Relaxed structures: Al0.0625Ga0.9375As/In0.125Al0.875As0.0625P0.9375 on GaAs(001)

Each layer is strained to the substrate's lattice, and an alloy is one quasirandom cell.

A superlattice of the two layers (Al24As26Ga22In2P22), relaxed in r2SCAN:
96
Lattice="7.9917 0 0 0 7.9917 0 0 0 33.1409" pbc="T T T"
Ga 4 0.003 0.676
Al 7.987 0.004 0.678
Ga 4.01 3.993 0.69
Ga 7.976 3.993 0.69
As 1.996 0.001 2.088
As 5.995 0.003 2.098
As 1.998 3.994 2.093
As 5.993 3.993 2.121
Ga 2 1.997 3.511
Ga 5.992 1.994 3.523
Ga 2 5.994 3.508
Ga 5.992 5.998 3.519
As 0.003 1.995 4.933
As 3.993 1.997 4.935
As 0.002 5.996 4.93
As 3.993 5.994 4.932
Ga 0.001 3.996 6.347
Ga 3.995 3.996 6.347
Ga 0.002 -0.001 6.352
Ga 3.994 -0.001 6.351
As 1.998 -0.001 7.769
As 5.993 -0.001 7.768
As 1.999 3.996 7.766
As 5.992 3.996 7.765
Ga 1.998 1.999 9.185
Ga 5.993 2 9.186
Ga 1.998 5.992 9.185
Ga 5.993 5.991 9.186
As 0.002 1.996 10.602
As 3.994 1.997 10.604
As 0.002 5.995 10.602
As 3.994 5.994 10.604
Ga 0.004 3.996 12.016
Ga 3.992 3.996 12.021
Al 0.001 7.991 12.017
Ga 3.995 7.991 12.026
As 1.996 3.996 13.445
As 5.995 3.997 13.423
As 1.993 7.991 13.439
As 5.999 7.99 13.433
Ga 5.995 2.004 14.841
Ga 5.995 5.988 14.846
Ga 1.997 1.994 14.862
Ga 1.997 5.997 14.865
As 4.008 1.997 16.265
As 7.98 2.003 16.278
As 4.006 5.993 16.273
As 7.981 5.988 16.286
Al 4.044 0.004 17.681
Al 7.942 0.004 17.687
Al 4.002 3.991 17.677
Al 7.985 3.991 17.71
As 1.999 0.011 19.042
P 2.018 3.985 19.002
P 5.973 3.992 19.023
P 5.99 0.004 19.067
Al 5.974 2.02 20.381
Al 2.016 2.058 20.405
Al 2.016 5.935 20.363
Al 5.973 5.972 20.367
P 0.01 5.886 21.626
P 7.987 2.105 21.668
P 3.98 5.986 21.717
P 3.999 2.006 21.758
Al 0.013 4.015 23.071
Al 3.983 4.014 23.075
In 0.025 7.974 23.062
Al 3.975 7.974 23.069
P 5.995 4.099 24.348
P 1.999 3.998 24.441
P 5.895 7.892 24.436
P 2.099 0.001 24.529
Al 2.017 2.017 25.819
In 5.977 2.027 25.803
Al 2.016 5.977 25.814
Al 5.976 5.97 25.802
P 7.986 5.984 27.122
P 0.093 2.007 27.212
P 4.002 5.966 27.161
P 3.903 2.021 27.251
Al 0.015 4.014 28.506
Al 3.982 4.013 28.544
Al 4.019 7.972 28.482
Al 7.969 7.973 28.468
P 6.003 3.999 29.828
P 5.998 7.989 29.819
P 1.99 4.016 29.866
As 1.994 7.971 29.861
Al 1.993 2.04 31.199
Al 5.998 2.001 31.151
Al 1.992 5.952 31.236
Al 5.998 5.991 31.159
P 4.007 2.006 32.488
P 7.98 2.002 32.499
P 4.014 5.986 32.503
P 7.972 5.991 32.515
